Relaxed structures from a DFT study of MoCpN adsorbed on Mo(110)

They can include metastable forms and reference structures, such as a clean host or a free molecule. Learned potentials proposed many of the starting structures, and made any amorphous part.

A slab (C5H5Mo65N), relaxed in rev-vdW-DF2 with the first 32 atoms held:
76
Lattice="10.9074 0 0 -3.6358 10.2836 0 0 0 25" pbc="T T F"
Mo 0 0 6
Mo 2.727 0 6
Mo 5.454 0 6
Mo 8.181 0 6
Mo -0.909 2.571 6
Mo 1.818 2.571 6
Mo 4.545 2.571 6
Mo 7.272 2.571 6
Mo -1.818 5.142 6
Mo 0.909 5.142 6
Mo 3.636 5.142 6
Mo 6.363 5.142 6
Mo -2.727 7.713 6
Mo 0 7.713 6
Mo 2.727 7.713 6
Mo 5.454 7.713 6
Mo 0.909 1.285 8.226
Mo 3.636 1.285 8.226
Mo 6.363 1.285 8.226
Mo 9.089 1.285 8.226
Mo 0 3.856 8.226
Mo 2.727 3.856 8.226
Mo 5.454 3.856 8.226
Mo 8.181 3.856 8.226
Mo -0.909 6.427 8.226
Mo 1.818 6.427 8.226
Mo 4.545 6.427 8.226
Mo 7.272 6.427 8.226
Mo -1.818 8.998 8.226
Mo 0.909 8.998 8.226
Mo 3.636 8.998 8.226
Mo 6.363 8.998 8.226
Mo -0.9 2.589 10.434
Mo 1.868 2.607 10.419
Mo 2.702 7.691 10.426
Mo 2.729 0.018 10.474
Mo 5.454 0.012 10.475
Mo 7.293 2.543 10.485
Mo 4.579 2.56 10.451
Mo 3.648 5.14 10.461
Mo 6.373 5.128 10.46
Mo 9.085 5.142 10.454
Mo 0.904 5.151 10.454
Mo -0.014 7.716 10.451
Mo 5.436 7.691 10.453
Mo 8.151 7.724 10.487
Mo 4.563 10.261 10.494
Mo 7.245 10.275 10.501
Mo 0.91 1.47 12.518
Mo 5.469 3.789 12.61
Mo 8.196 3.841 12.599
Mo -0.017 3.904 12.604
Mo 2.741 3.867 12.555
Mo -0.911 6.43 12.612
Mo 1.804 6.419 12.584
Mo 4.577 6.362 12.567
Mo 7.265 6.409 12.621
Mo 0.962 8.936 12.577
Mo 3.592 8.928 12.579
Mo 3.607 1.201 12.738
Mo 6.356 1.29 12.672
Mo -1.753 8.984 12.678
Mo 9.117 1.32 12.802
Mo 6.338 8.92 12.881
N 2.098 0.398 13.903
Mo 0.219 0.144 14.535
C 7.803 0.472 14.48
C 4.483 9.277 14.561
H 3.644 8.553 14.75
H 6.799 0.798 14.862
C 8.967 1.108 15.201
C 5.655 9.094 15.416
H 8.894 2.137 15.558
H 5.88 8.131 15.873
C 9.624 0.082 16.021
H 9.987 0.219 17.044

A slab (C5H5Mo65N), relaxed in rev-vdW-DF2 with the first 32 atoms held:
76
Lattice="10.9074 0 0 -3.6358 10.2836 0 0 0 25" pbc="T T F"
Mo 0 0 6
Mo 2.727 0 6
Mo 5.454 0 6
Mo 8.181 0 6
Mo -0.909 2.571 6
Mo 1.818 2.571 6
Mo 4.545 2.571 6
Mo 7.272 2.571 6
Mo -1.818 5.142 6
Mo 0.909 5.142 6
Mo 3.636 5.142 6
Mo 6.363 5.142 6
Mo -2.727 7.713 6
Mo 0 7.713 6
Mo 2.727 7.713 6
Mo 5.454 7.713 6
Mo 0.909 1.285 8.226
Mo 3.636 1.285 8.226
Mo 6.363 1.285 8.226
Mo 9.089 1.285 8.226
Mo 0 3.856 8.226
Mo 2.727 3.856 8.226
Mo 5.454 3.856 8.226
Mo 8.181 3.856 8.226
Mo -0.909 6.427 8.226
Mo 1.818 6.427 8.226
Mo 4.545 6.427 8.226
Mo 7.272 6.427 8.226
Mo -1.818 8.998 8.226
Mo 0.909 8.998 8.226
Mo 3.636 8.998 8.226
Mo 6.363 8.998 8.226
Mo 5.469 0.015 10.444
Mo 9.082 5.098 10.439
Mo 8.158 7.723 10.444
Mo 2.736 0 10.468
Mo -0.897 2.55 10.452
Mo 1.806 2.57 10.477
Mo 4.545 2.571 10.456
Mo 7.27 2.57 10.469
Mo 0.898 5.134 10.481
Mo 3.637 5.146 10.459
Mo 6.355 5.144 10.456
Mo 0.007 7.723 10.46
Mo 2.732 7.717 10.46
Mo 5.457 7.716 10.453
Mo -3.622 10.282 10.468
Mo 4.555 10.28 10.473
Mo -1.072 6.442 12.541
Mo 0.933 1.305 12.617
Mo 3.642 1.277 12.612
Mo 6.359 1.265 12.579
Mo 9.14 1.324 12.602
Mo 2.821 3.801 12.588
Mo 8.175 3.843 12.563
Mo 5.455 3.852 12.618
Mo 4.534 6.421 12.613
Mo 7.214 6.458 12.622
Mo 3.654 8.992 12.598
Mo 6.404 8.999 12.606
Mo 1.863 6.374 12.69
Mo -1.816 9.005 12.705
Mo 0.907 8.979 12.664
Mo 0.061 3.972 12.757
N 0.301 5.605 13.901
Mo 0.044 7.516 14.58
H 1.277 10.138 15.687
C 0.84 9.209 16.042
H 2.625 7.858 16.234
H -1.344 9.703 16.204
C -0.539 8.982 16.328
C 1.555 8.01 16.351
C 0.62 7.053 16.837
C -0.673 7.649 16.823
H 0.845 6.028 17.119
H -1.604 7.163 17.105

A slab (C5H5Mo65N), relaxed in rev-vdW-DF2 with the first 32 atoms held:
76
Lattice="10.9074 0 0 -3.6358 10.2836 0 0 0 25" pbc="T T F"
Mo 0 0 6
Mo 2.727 0 6
Mo 5.454 0 6
Mo 8.181 0 6
Mo -0.909 2.571 6
Mo 1.818 2.571 6
Mo 4.545 2.571 6
Mo 7.272 2.571 6
Mo -1.818 5.142 6
Mo 0.909 5.142 6
Mo 3.636 5.142 6
Mo 6.363 5.142 6
Mo -2.727 7.713 6
Mo 0 7.713 6
Mo 2.727 7.713 6
Mo 5.454 7.713 6
Mo 0.909 1.285 8.226
Mo 3.636 1.285 8.226
Mo 6.363 1.285 8.226
Mo 9.089 1.285 8.226
Mo 0 3.856 8.226
Mo 2.727 3.856 8.226
Mo 5.454 3.856 8.226
Mo 8.181 3.856 8.226
Mo -0.909 6.427 8.226
Mo 1.818 6.427 8.226
Mo 4.545 6.427 8.226
Mo 7.272 6.427 8.226
Mo -1.818 8.998 8.226
Mo 0.909 8.998 8.226
Mo 3.636 8.998 8.226
Mo 6.363 8.998 8.226
Mo 1.834 2.596 10.448
Mo 0.926 5.169 10.416
Mo 5.435 7.646 10.413
Mo 4.535 10.263 10.443
Mo 0.003 0.032 10.493
Mo 2.706 0.03 10.485
Mo 5.448 0.007 10.464
Mo -0.891 2.555 10.49
Mo 4.557 2.571 10.459
Mo 7.298 2.557 10.482
Mo 3.638 5.13 10.465
Mo 6.389 5.105 10.454
Mo 9.078 5.144 10.467
Mo -0.015 7.726 10.463
Mo 2.716 7.719 10.458
Mo 8.158 7.718 10.465
Mo 6.199 8.93 12.546
Mo 3.635 1.291 12.625
Mo 6.358 1.279 12.598
Mo 0.03 3.878 12.564
Mo 2.774 3.857 12.585
Mo 5.502 3.854 12.598
Mo -0.836 6.416 12.56
Mo 1.816 6.446 12.575
Mo 4.548 6.417 12.559
Mo 0.893 9.003 12.617
Mo 3.572 8.999 12.614
Mo 8.228 3.858 12.727
Mo 7.321 6.468 12.733
Mo -1.821 8.956 12.685
Mo 9.059 1.264 12.776
Mo 0.987 1.363 12.859
N 7.604 8.066 13.923
Mo 7.204 9.99 14.464
C -1.049 3.829 14.611
C 8.877 2.718 14.708
C 0.307 3.204 14.712
C 9.615 1.479 15.102
H -1.231 4.767 15.148
C 0.163 1.808 15.203
H 7.918 2.882 15.212
H 1.107 3.797 15.168
H 9.112 0.855 15.863
H 0.739 1.573 16.113

A slab (C5H5Mo65N), relaxed in rev-vdW-DF2 with the first 32 atoms held:
76
Lattice="10.9074 0 0 -3.6358 10.2836 0 0 0 25" pbc="T T F"
Mo 0 0 6
Mo 2.727 0 6
Mo 5.454 0 6
Mo 8.181 0 6
Mo -0.909 2.571 6
Mo 1.818 2.571 6
Mo 4.545 2.571 6
Mo 7.272 2.571 6
Mo -1.818 5.142 6
Mo 0.909 5.142 6
Mo 3.636 5.142 6
Mo 6.363 5.142 6
Mo -2.727 7.713 6
Mo 0 7.713 6
Mo 2.727 7.713 6
Mo 5.454 7.713 6
Mo 0.909 1.285 8.226
Mo 3.636 1.285 8.226
Mo 6.363 1.285 8.226
Mo 9.089 1.285 8.226
Mo 0 3.856 8.226
Mo 2.727 3.856 8.226
Mo 5.454 3.856 8.226
Mo 8.181 3.856 8.226
Mo -0.909 6.427 8.226
Mo 1.818 6.427 8.226
Mo 4.545 6.427 8.226
Mo 7.272 6.427 8.226
Mo -1.818 8.998 8.226
Mo 0.909 8.998 8.226
Mo 3.636 8.998 8.226
Mo 6.363 8.998 8.226
Mo 7.281 2.589 10.445
Mo -0.039 7.691 10.44
Mo 2.744 7.695 10.443
Mo 5.46 0.01 10.46
Mo 8.177 0.008 10.468
Mo -0.91 2.571 10.456
Mo 1.821 2.574 10.459
Mo 4.546 2.577 10.461
Mo 0.913 5.135 10.456
Mo 3.637 5.146 10.453
Mo 6.356 5.149 10.473
Mo 9.089 5.139 10.469
Mo 5.448 7.725 10.467
Mo 8.157 7.716 10.452
Mo -0.913 10.271 10.481
Mo 7.274 10.272 10.477
Mo 0.979 8.852 12.541
Mo 9.076 1.288 12.613
Mo 0.824 1.355 12.589
Mo 2.723 3.843 12.613
Mo 8.162 3.845 12.58
Mo -0.004 3.855 12.618
Mo 5.441 3.87 12.598
Mo -0.92 6.416 12.563
Mo 1.865 6.385 12.621
Mo 4.532 6.466 12.605
Mo 7.291 6.486 12.602
Mo 6.373 9.027 12.617
Mo 3.566 1.31 12.69
Mo 6.343 1.274 12.665
Mo 3.642 9.002 12.702
Mo -1.73 9.093 12.756
N -0.271 9.86 13.903
Mo 1.6 10.275 14.588
H 6.375 2.648 15.768
H 7.985 0.488 15.966
C 6.075 1.655 16.091
C 6.926 0.522 16.21
C 4.762 1.266 16.503
H 3.884 1.907 16.524
C 2.511 9.713 16.689
H 2.869 8.702 16.865
C 1.175 10.176 16.885
H 0.335 9.577 17.226

A slab (C5H5Mo65N), relaxed in rev-vdW-DF2 with the first 32 atoms held:
76
Lattice="10.9074 0 0 -3.6358 10.2836 0 0 0 25" pbc="T T F"
Mo 0 0 6
Mo 2.727 0 6
Mo 5.454 0 6
Mo 8.181 0 6
Mo -0.909 2.571 6
Mo 1.818 2.571 6
Mo 4.545 2.571 6
Mo 7.272 2.571 6
Mo -1.818 5.142 6
Mo 0.909 5.142 6
Mo 3.636 5.142 6
Mo 6.363 5.142 6
Mo -2.727 7.713 6
Mo 0 7.713 6
Mo 2.727 7.713 6
Mo 5.454 7.713 6
Mo 0.909 1.285 8.226
Mo 3.636 1.285 8.226
Mo 6.363 1.285 8.226
Mo 9.089 1.285 8.226
Mo 0 3.856 8.226
Mo 2.727 3.856 8.226
Mo 5.454 3.856 8.226
Mo 8.181 3.856 8.226
Mo -0.909 6.427 8.226
Mo 1.818 6.427 8.226
Mo 4.545 6.427 8.226
Mo 7.272 6.427 8.226
Mo -1.818 8.998 8.226
Mo 0.909 8.998 8.226
Mo 3.636 8.998 8.226
Mo 6.363 8.998 8.226
Mo 8.196 0.002 10.44
Mo 1.805 2.526 10.434
Mo 0.891 5.139 10.435
Mo 5.466 7.744 10.446
Mo -0.895 10.27 10.448
Mo 4.531 2.562 10.48
Mo 7.274 2.567 10.454
Mo 9.99 2.569 10.462
Mo -1.815 5.146 10.457
Mo 6.367 5.146 10.457
Mo 3.623 5.156 10.461
Mo -2.714 7.712 10.465
Mo 0.019 7.707 10.476
Mo 2.734 7.707 10.487
Mo -3.633 10.277 10.468
Mo 1.818 10.267 10.497
Mo 2.565 3.88 12.55
Mo 0.914 1.276 12.566
Mo 6.466 1.25 12.563
Mo 9.091 1.275 12.606
Mo -0.051 3.871 12.612
Mo 8.178 3.856 12.618
Mo -0.886 6.423 12.596
Mo 7.303 6.408 12.618
Mo -1.77 9.036 12.607
Mo 6.365 8.97 12.579
Mo 0.855 9.056 12.642
Mo 5.515 3.779 12.681
Mo 4.602 6.378 12.662
Mo 3.677 8.94 12.738
Mo 3.688 1.417 12.765
Mo 1.806 6.453 12.78
N 4.001 3.13 13.912
Mo 3.641 5.075 14.481
C 2.011 8.149 14.52
H 1.087 8.766 14.745
C 3.292 8.747 14.975
C 1.976 6.753 15.115
H 3.422 9.82 15.156
H 1.022 6.342 15.456
C 3.971 7.791 15.77
C 3.172 6.637 15.968
H 4.917 7.981 16.278
H 3.229 6.025 16.878
